Relaxed structures: amorphous Hf82Sc18 oxynitride with 24% N

A learned potential made each cell by melting and quenching, and DFT then relaxed it at 0 K.

A cell of the glass, with its volume free (Hf30N15O48Sc7), relaxed in r2SCAN+rVV10:
100
Lattice="10.791 0 0 0 10.791 0 0 0 10.791" pbc="T T T"
N 3.174 0.098 0.141
O 2.76 3.16 0.066
O 10.343 4.02 0.114
O 9.679 6.473 0.143
O 4.293 7.996 0.237
O 0.812 9.259 0.403
Hf 5.18 0.092 0.587
O 5.226 4.14 0.824
Hf 5.266 6.262 0.863
O 0.364 1.401 1.092
Hf 9.877 8.277 1.079
Hf 2.424 7.678 1.418
Hf 1.81 10.726 1.535
O 7.914 4.741 1.597
O 8.555 2.191 1.653
O 8.926 9.962 1.679
Hf 3.758 3.08 1.834
Sc 9.752 3.803 2
N 5.306 1.576 2.05
O 0.573 7.294 2.071
Hf 6.777 3.094 2.257
N 3.734 6.464 2.33
Hf 9.644 0.778 2.588
O 5.618 9.685 2.619
O 2.8 1.407 2.672
O 6.384 7.05 2.749
N 2.971 9.331 2.667
O 9.016 7.805 2.927
O 2.379 3.862 3.022
Sc 7.561 9.258 3.135
O 10.632 4.954 3.346
N 5.356 4.226 3.378
O 0.503 10.459 3.421
Hf 4.67 7.918 3.536
Hf 4.413 0.32 3.607
O 10.57 2.445 3.597
O 7.985 0.422 3.697
Hf 10.523 6.863 3.907
N 7.859 3.399 4.108
Sc 3.625 5.094 4.124
Hf 6.76 5.507 4.27
Hf 1.85 2.339 4.392
N 1.704 7.4 4.522
Hf 1.926 9.514 4.609
O 8.87 5.773 4.909
O 2.786 0.651 4.986
O 5.58 1.143 4.998
Hf 9.942 3.863 5.012
N 5.018 6.467 5.038
O 4.224 9.354 4.979
O 7.08 9.102 5.201
Hf 7.559 1.719 5.262
N 3.232 3.485 5.494
O 9.976 7.96 5.707
O 9.158 0.597 5.889
N 0.677 2.681 6.131
O 0.296 5.373 6.18
O 8.893 3.024 6.537
Hf 1.429 7.22 6.539
Hf 8.707 9.465 6.473
Sc 4.576 2.2 6.572
O 7.115 5.563 6.577
O 1.606 9.19 6.561
Hf 5.511 9.505 6.645
Hf 9.171 6.349 6.905
Sc 5.129 6.032 7.036
O 6.628 2.003 7.128
Hf 2.003 3.973 7.056
O 4.345 0.175 7.332
Hf 10.218 1.472 7.421
O 2.912 6.07 7.35
O 5.205 4.059 7.572
Sc 7.378 3.843 7.683
O 8.164 7.838 7.66
O 10.193 10.207 7.728
N 7.156 10.159 7.772
O 5.162 7.963 7.893
O 3.18 2.584 8.127
N 0.139 7.256 8.24
O 9.079 5.15 8.572
O 0.994 4.066 8.847
Hf 3.173 0.562 8.944
O 1.074 1.111 8.919
O 9.005 1.765 8.934
O 2.526 9.262 8.947
Hf 0.472 9.151 8.998
Hf 7.067 1.054 9.069
Sc 3.534 7.467 9.249
Hf 7.414 8.678 9.402
Hf 4.827 3.578 9.56
N 5.074 1.471 9.731
N 6.931 3.631 9.653
O 4.519 5.701 9.74
Hf 0.291 5.79 9.667
O 9.328 8.892 9.952
Hf 0.914 2.595 10.317
Hf 8.114 5.126 10.412
O 1.902 6.724 10.406
O 6.973 6.843 10.473
N 6.873 10.291 10.463

A cell of the glass, with its volume free (Hf30N15O48Sc7), relaxed in r2SCAN+rVV10:
100
Lattice="10.7614 0 0 0 10.7614 0 0 0 10.7614" pbc="T T T"
N 9.472 10.157 0.027
N 9.644 2.282 0.069
O 7.203 5.343 0.202
Hf 2.792 1.835 0.39
Hf 3.521 7.842 0.583
Hf 5.186 4.557 0.676
Sc 1.845 5.246 0.827
Hf 0.381 8.546 0.894
Hf 5.789 1.458 1.006
Hf 8.284 3.615 0.984
O 3.938 6.009 1.081
Hf 7.735 9.721 1.139
O 4.017 0.738 1.448
Hf 10.5 0.879 1.437
O 3.152 3.749 1.497
Sc 7.908 6.733 1.677
N 1.74 7.274 1.85
O 1.379 1.95 1.969
N 6.371 3.324 1.997
O 4.267 8.679 2.243
N 0.865 9.981 2.279
O 6.722 0.411 2.427
O 9.84 7.655 2.418
N 0.475 4.621 2.518
O 7.32 8.427 2.612
O 9.067 2.412 2.722
O 8.475 4.973 2.673
O 6.072 6.166 2.706
O 9.098 10.637 2.689
Hf 2.047 3.469 3.212
Hf 2.428 9.019 3.311
Hf 0.553 6.473 3.407
Hf 6.615 4.499 3.698
Hf 5.662 8.014 3.702
Hf 7.855 1.18 3.911
Hf 10.063 9.351 4.024
Hf 9.774 3.794 4.155
O 3.321 2.322 4.302
O 2.314 5.331 4.446
N 1.009 8.193 4.506
O 2.828 10.502 4.579
O 6.429 2.459 4.656
O 5.915 9.775 4.803
N 0.812 2.983 4.901
O 5.016 4.704 4.935
N 3.9 7.956 4.881
O 0.251 0.082 5.204
O 8.007 4.635 5.244
O 10.404 5.539 5.196
O 6.819 7.298 5.296
O 8.419 10.652 5.328
Hf 1.896 1.291 5.531
O 9.003 2.306 5.461
N 9.268 8.267 5.588
Hf 4.706 2.735 5.694
Hf 3.803 6.147 5.754
Hf 4.18 9.811 5.967
Hf 1.308 4.578 6.203
Hf 8.452 6.449 6.342
Hf 7.315 9.181 6.29
O 3.758 1.07 6.51
Sc 0.497 8.098 6.519
Hf 9.839 0.523 6.849
O 3.214 3.858 6.76
Sc 7.74 3.36 6.96
N 1.938 6.428 7.107
O 5.82 2.86 7.423
O 4.876 6.566 7.417
O 5.665 9.887 7.358
O 1.023 1.352 7.497
O 2.938 9.247 7.57
O 9.994 6.946 7.716
O 0.162 4.256 7.812
O 7.663 5.136 7.841
N 7.563 7.797 7.882
N 0.021 9.626 7.949
O 8.294 10.43 7.996
O 9.217 2.116 8.133
Sc 3.359 7.383 8.412
Sc 4.183 3.379 8.669
Hf 1.746 10.44 8.838
Hf 0.546 6.002 8.918
Hf 9.15 8.615 8.995
Hf 6.409 6.582 9.063
Sc 5.115 10.043 9.246
Hf 0.27 2.822 9.317
O 3.539 0.57 9.454
O 5.024 4.995 9.454
O 2.28 3.227 9.573
Hf 8.332 1.042 9.704
N 4.868 8.017 9.789
O 2.269 6.46 9.905
O 10.356 7.377 10.154
O 1.039 0.99 10.304
O 7.169 2.552 10.399
O 0.194 4.633 10.366
O 1.993 9.052 10.363
N 6.622 10.751 10.491
O 4.632 2.739 10.565
O 7.738 7.965 10.709

A cell of the glass, with its volume free (Hf32N16O49Sc6), relaxed in r2SCAN+rVV10:
103
Lattice="10.9148 0 0 0 10.9148 0 0 0 10.9148" pbc="T T T"
O 0.937 9.506 0.042
Hf 10.172 10.459 0.046
Hf 9.706 5.148 0.14
O 6.677 8.082 0.057
Hf 5.589 9.773 0.192
N 5.628 4.761 0.362
O 2.238 4.404 0.456
N 2.774 1.651 0.561
Hf 4.006 3.395 0.668
O 9.397 8.451 0.675
O 2.67 7.089 0.852
O 10.669 3.554 1.074
O 8.153 5.941 1.183
Hf 2.492 9.015 1.26
Sc 9.042 2.455 1.565
O 6.186 0.037 1.657
O 9.469 0.516 1.728
O 10.58 6.009 1.961
O 7.175 2.975 2.099
N 4.477 8.699 2.145
Sc 6.726 4.944 2.152
Hf 9.168 7.486 2.394
N 4.381 2.826 2.549
Sc 1.005 4.557 2.452
O 1.794 10.49 2.545
Hf 2.796 1.287 2.606
O 1.276 2.511 2.912
N 7.316 7.929 3.126
O 1.911 7.948 3.194
Hf 6.067 1.657 3.252
Hf 5.981 9.473 3.273
O 9.925 9.161 3.39
N 2.614 5.319 3.55
O 5.328 5.62 3.637
Hf 3.742 7.198 3.618
Hf 9.244 0.229 3.733
O 8.185 5.379 3.669
O 4.445 0.356 3.778
O 7.286 0.098 4.013
N 9.269 2.356 3.967
Sc 0.971 9.458 4.14
Hf 3.936 3.875 4.303
O 0.014 4.567 4.442
Hf 6.818 6.677 4.672
Sc 0.556 2.242 4.846
O 10.903 0.284 4.879
Hf 9.019 4.121 4.937
O 5.395 8.361 4.881
N 5.656 2.556 5
Hf 1.311 6.22 5.014
N 2.709 2.369 5.203
O 2.566 10.03 5.369
N 3.055 7.106 5.642
N 0.415 7.943 5.668
Hf 3.897 0.654 5.826
O 8.397 7.11 5.871
O 7.251 4.615 5.995
O 4.168 4.469 6.341
O 5.579 10.745 6.525
O 5.821 6.641 6.583
O 1.38 5.046 6.665
Hf 9.718 8.64 6.716
Hf 5.833 3.299 6.816
O 7.873 9.623 6.792
O 0.561 2.434 6.936
Hf 5.851 8.779 6.928
Hf 2.132 8.839 6.974
O 9.434 4.534 7.248
Hf 2.472 3.285 7.262
Hf 3.839 6.288 7.375
O 4.285 2.062 7.508
Hf 7.791 6 7.529
O 9.349 1.053 7.589
O 4.059 8.459 7.618
O 0.316 9.657 7.659
O 2.728 10.822 7.784
Sc 0.649 0.665 8.024
Hf 7.523 0.187 8.137
Hf 0.119 5.816 8.132
O 7.227 2.394 8.159
N 9.583 7.27 8.161
O 1.866 7.077 8.27
O 6.148 4.84 8.493
O 6.865 7.688 8.487
Hf 9.497 2.763 8.585
O 3 4.717 8.679
O 2.171 2.124 8.933
O 0.074 4.025 9.296
N 5.776 10.758 9.296
Hf 3.844 0.739 9.39
O 4.235 6.785 9.478
N 8.662 10.084 9.548
O 8.148 5.798 9.655
Hf 8.497 8.131 9.811
N 10.697 1.261 9.897
Hf 6.664 3.451 9.946
Hf 6.016 6.399 10.107
O 5.048 2.31 10.208
Hf 2.357 6.137 10.154
O 0.269 6.264 10.163
N 8.589 3.217 10.479
Hf 1.139 2.604 10.614
O 3.63 10.045 10.727

A cell of the glass, with its volume free (Hf30N15O48Sc7), relaxed in r2SCAN+rVV10:
100
Lattice="10.7554 0 0 0 10.7554 0 0 0 10.7554" pbc="T T T"
N 6.857 3.218 0.177
Hf 5.898 4.964 0.606
O 1.914 7.738 0.646
O 4.518 7.777 0.883
Hf 5.762 9.373 0.909
O 0.89 0.587 0.962
Sc 2.238 3.949 1.23
O 5.96 0.824 1.394
O 8.989 1.62 1.415
Hf 9.232 10.359 1.435
O 3.977 5.029 1.54
O 10.727 9.117 1.476
O 3.06 2.117 1.83
O 0.584 2.87 1.814
Hf 0.109 7.07 1.759
O 7.527 9.435 1.897
O 3.133 10.419 1.86
Hf 3.11 8.412 2.259
Hf 7.314 2.493 2.393
N 1.031 5.293 2.422
O 6.406 5.89 2.41
Sc 1.446 1.203 2.88
O 8.421 4.168 3.015
O 5.002 9.211 3.015
Hf 4.446 1.112 3.096
N 5.402 2.981 3.11
O 9.436 7.113 3.228
Hf 10.398 3.881 3.3
N 1.384 7.882 3.31
Hf 4.844 4.917 3.479
O 3.808 7.009 3.714
O 9.299 9.936 3.68
Sc 7.149 10.017 3.811
N 7.723 1.243 3.883
Hf 7.707 6.232 3.927
O 0.046 2.072 4.113
Hf 1.902 5.98 4.17
O 3.195 4.42 4.526
Hf 10.64 8.586 4.475
N 2.961 1.264 4.555
O 6.84 8.012 4.778
O 5.398 10.655 4.798
O 0.691 10.387 4.858
O 0.384 4.733 4.967
O 6.172 5.22 4.981
Hf 9.409 0.878 5.051
Hf 4.707 8.534 5.132
O 8.613 5.311 5.469
Sc 3.715 2.923 5.81
O 1.055 7.049 5.755
O 9.432 7.771 5.911
O 5.7 2.498 5.999
Sc 7.298 3.774 5.993
O 9.032 2.684 6.07
Hf 2.067 0.358 6.211
O 4.21 6.792 6.217
N 8.006 10.567 6.304
N 2.976 9.202 6.363
Hf 10.217 5.864 6.518
Hf 6.036 0.638 6.59
Hf 7.704 8.551 6.7
O 5.676 9.258 6.948
O 10.63 0.689 7.027
O 2.071 2.302 7.074
Hf 2.468 7.452 7.21
O 4.11 0.65 7.331
Sc 10.672 2.748 7.271
O 3.963 4.295 7.358
N 0.917 4.668 7.766
Hf 5.272 5.894 7.8
O 6.904 7.076 7.845
O 6.814 4.309 7.866
Hf 8.942 0.347 8.309
O 8.893 8.932 8.306
N 9.236 5.721 8.36
Hf 4.058 9.649 8.45
O 6.859 0.903 8.599
Hf 2.568 3.648 8.626
O 1.028 7.504 8.677
N 3.954 7.562 8.66
N 9.365 2.363 8.87
N 2.187 10.105 9.328
Hf 8.234 4.107 9.361
Hf 0.189 5.68 9.53
Hf 8.235 7.39 9.535
O 4.83 5.326 9.714
O 4.016 2.348 9.867
O 1.532 2.374 9.968
Hf 0.532 9.053 10.144
Hf 5.814 1.623 10.187
O 2.121 5.001 10.2
O 6.842 8.668 10.237
O 4.699 10.522 10.234
N 9.734 10.606 10.163
Sc 3.402 6.686 10.384
O 7.438 5.781 10.454
O 9.988 4.201 10.624
N 10.007 7.254 10.619
Hf 2.7 0.779 10.749
Hf 10.403 2.084 10.729

A cell of the glass, with its volume free (Hf30N15O48Sc7), relaxed in r2SCAN+rVV10:
100
Lattice="10.7808 0 0 0 10.7808 0 0 0 10.7808" pbc="T T T"
O 5.574 10.779 0.009
O 8.041 0.198 0.079
O 10.633 0.779 0.081
O 5.261 2.551 0.088
O 9.407 8.719 0.073
O 1.354 9.097 0.111
N 6.83 8.132 0.156
Hf 1.143 2.521 0.27
N 8.179 2.889 0.274
N 2.539 0.935 0.386
Hf 4.056 4.262 0.44
O 7.469 5.47 0.437
O 3.846 6.262 0.796
Hf 6.695 1.531 0.97
Hf 0.648 5.723 1.04
Sc 8.446 7.217 1.079
N 3.786 8.918 1.163
O 1.987 4.173 1.257
Hf 5.77 9.198 1.445
Hf 9.61 10.17 1.414
Hf 2.257 10.177 1.906
Hf 8.045 4.184 2.15
N 9.698 5.505 2.196
O 0.555 2.33 2.257
O 1.495 6.944 2.303
O 4.237 3.487 2.387
Hf 3.54 7.258 2.533
O 8.367 8.872 2.501
O 8.958 0.93 2.6
O 6 0.115 2.703
O 6.754 2.551 2.736
N 0.329 9.9 2.837
Hf 2.409 2.999 3.12
N 5.536 7.942 3.137
O 6.559 5.126 3.22
N 2.275 1.002 3.613
N 2.924 8.947 3.67
Hf 0.026 0.979 3.823
O 9 3.614 3.865
Hf 7.462 0.929 4.05
O 3.953 5.828 4.049
Hf 5.463 3.546 4.134
O 1.23 4.48 4.066
Hf 10.154 5.218 4.235
O 10.11 7.346 4.31
Hf 4.821 9.545 4.416
Hf 1.118 8.544 4.524
Hf 8.549 8.756 4.553
Hf 5.834 6.588 4.658
O 6.866 9.931 4.901
O 9.181 0.158 5.014
N 3.488 3.101 5.015
O 7.676 7.083 5.319
N 6.602 2.201 5.377
Hf 2.72 5.02 5.432
Hf 2.454 1.092 5.673
O 0.389 2.11 5.679
O 5.914 4.815 5.727
O 1.62 6.839 5.717
N 1.027 10.265 5.652
O 4.937 8.075 5.852
N 4.09 10.689 5.956
O 9.4 4.855 6.255
O 9.347 8.72 6.427
Sc 7.349 3.802 6.772
Hf 5.417 1.268 6.879
Hf 10.156 10.495 6.945
O 1.401 4.403 7.086
Hf 8.73 6.836 7.121
O 3.559 5.551 7.196
Hf 10.661 3.2 7.357
Hf 4.258 9.144 7.565
O 3.609 1.879 7.731
Hf 1.69 6.374 7.804
O 5.933 2.98 7.91
O 10.5 6.746 7.989
O 8.733 2.968 8.117
O 2.589 8.066 8.113
O 0.178 1.289 8.215
Sc 4.156 3.903 8.167
N 5.732 10.578 8.175
O 8.543 0.091 8.337
O 7.687 5.409 8.315
O 7.625 7.956 8.367
O 0.153 9.441 8.45
O 3.17 10.278 8.974
O 4.954 7.99 9.072
Hf 7.129 9.67 9.359
Hf 9.189 1.547 9.641
O 4.989 5.019 9.606
Sc 6.332 6.602 9.592
Sc 1.31 10.601 9.55
N 10.658 3.51 9.723
Sc 10.774 7.932 9.711
Hf 4.085 1.135 9.8
O 2.973 3.221 9.844
Hf 8.794 4.527 9.851
O 1.601 6.466 9.966
Sc 3.188 7.906 10.231
O 9.837 6.228 10.518

A cell of the glass, with its volume free (Hf32N16O49Sc6), relaxed in r2SCAN+rVV10:
103
Lattice="10.9282 0 0 0 10.9282 0 0 0 10.9282" pbc="T T T"
O 0.464 3.694 0.046
O 1.91 1.341 0.076
O 8.266 10.425 0.083
O 10.01 1.503 0.308
N 3.457 4.313 0.367
O 8.29 7.464 0.565
Hf 4.969 8.9 0.593
Sc 3.91 2.292 0.811
Hf 2.06 10.32 0.859
Hf 1.611 5.222 1.228
O 4.234 10.781 1.454
Sc 0.642 2.283 1.61
Hf 4.715 5.483 1.616
Hf 8.932 0.365 1.76
O 1.144 7.017 1.828
O 4.18 7.543 1.917
O 9.529 9.292 1.861
N 8.518 3.083 2.013
O 6.721 6.023 1.969
O 6.416 9.197 2.073
O 0.361 0.265 2.189
O 5.172 3.43 2.16
O 7.052 0.878 2.465
O 2.649 2.161 2.486
O 0.424 4.233 2.503
Hf 7.734 7.753 2.514
N 2.036 9.545 2.784
N 3.155 5.307 2.942
Sc 5.437 10.783 3.133
Hf 2.577 7.519 3.193
Hf 6.861 2.75 3.35
Hf 10.92 9.303 3.442
Hf 9.735 3.729 3.522
O 0.023 2.083 3.711
Hf 1.92 0.678 3.884
O 9.239 7.994 3.941
O 9.117 10.672 3.895
Hf 3.832 3.579 3.982
O 5.205 1.717 4.165
O 0.843 7.687 4.376
O 6.823 7.89 4.36
O 5.826 4.206 4.519
O 3.625 10.756 4.666
N 8.416 2.643 4.881
O 9.416 5.122 4.973
O 2.528 2.296 5.075
N 3.439 7.936 5.096
O 6.234 10.301 5.121
Hf 9.87 1.161 5.241
Hf 8.159 9.3 5.309
N 0.651 10.593 5.258
Sc 10.565 6.677 5.521
Hf 5.377 8.28 5.678
N 3.492 4.615 5.868
Hf 4.924 0.81 6.064
Sc 2.581 9.635 6.197
O 1.141 5.52 6.299
O 10.75 2.748 6.351
O 9.656 8.273 6.366
Hf 1.757 3.579 6.464
Hf 5.511 4.598 6.494
Hf 2.981 6.547 6.514
O 8.94 10.854 6.552
Hf 9.084 3.892 6.687
N 5.209 6.589 6.724
O 5.068 2.587 6.87
O 7.159 8.597 7.032
O 3.312 0.391 7.279
O 7.277 3.775 7.421
O 4.479 9.142 7.378
Hf 10.729 9.878 7.403
O 9.718 5.678 7.52
N 1.387 8.54 7.489
O 6.036 0.524 7.872
Hf 8.711 7.473 8.047
O 0.434 0.551 8.348
N 1.836 3.478 8.489
O 4.939 4.406 8.591
O 3.395 6.769 8.552
Hf 5.425 7.519 8.657
Hf 6.01 2.626 8.787
N 9.205 9.389 8.812
O 9.853 3.259 8.882
N 7.174 6.526 8.867
Hf 4.291 10.61 8.944
Hf 7.545 10.574 9.067
Hf 3.122 4.834 9.386
Hf 10.69 5.194 9.448
O 7.693 1.653 9.538
Hf 0.639 2.115 9.473
O 10.165 7.178 9.549
Sc 1.778 7.968 9.479
N 5.94 9.408 9.713
O 4.616 1.563 9.908
N 1.513 5.98 10.144
N 3.265 9.363 10.305
O 6.765 3.841 10.498
O 9.121 5.029 10.719
Hf 7.242 5.864 10.735
O 5.256 6.798 10.692
Hf 8.665 3.046 10.77
Hf 9.653 8.791 10.761
O 0.669 9.259 10.785
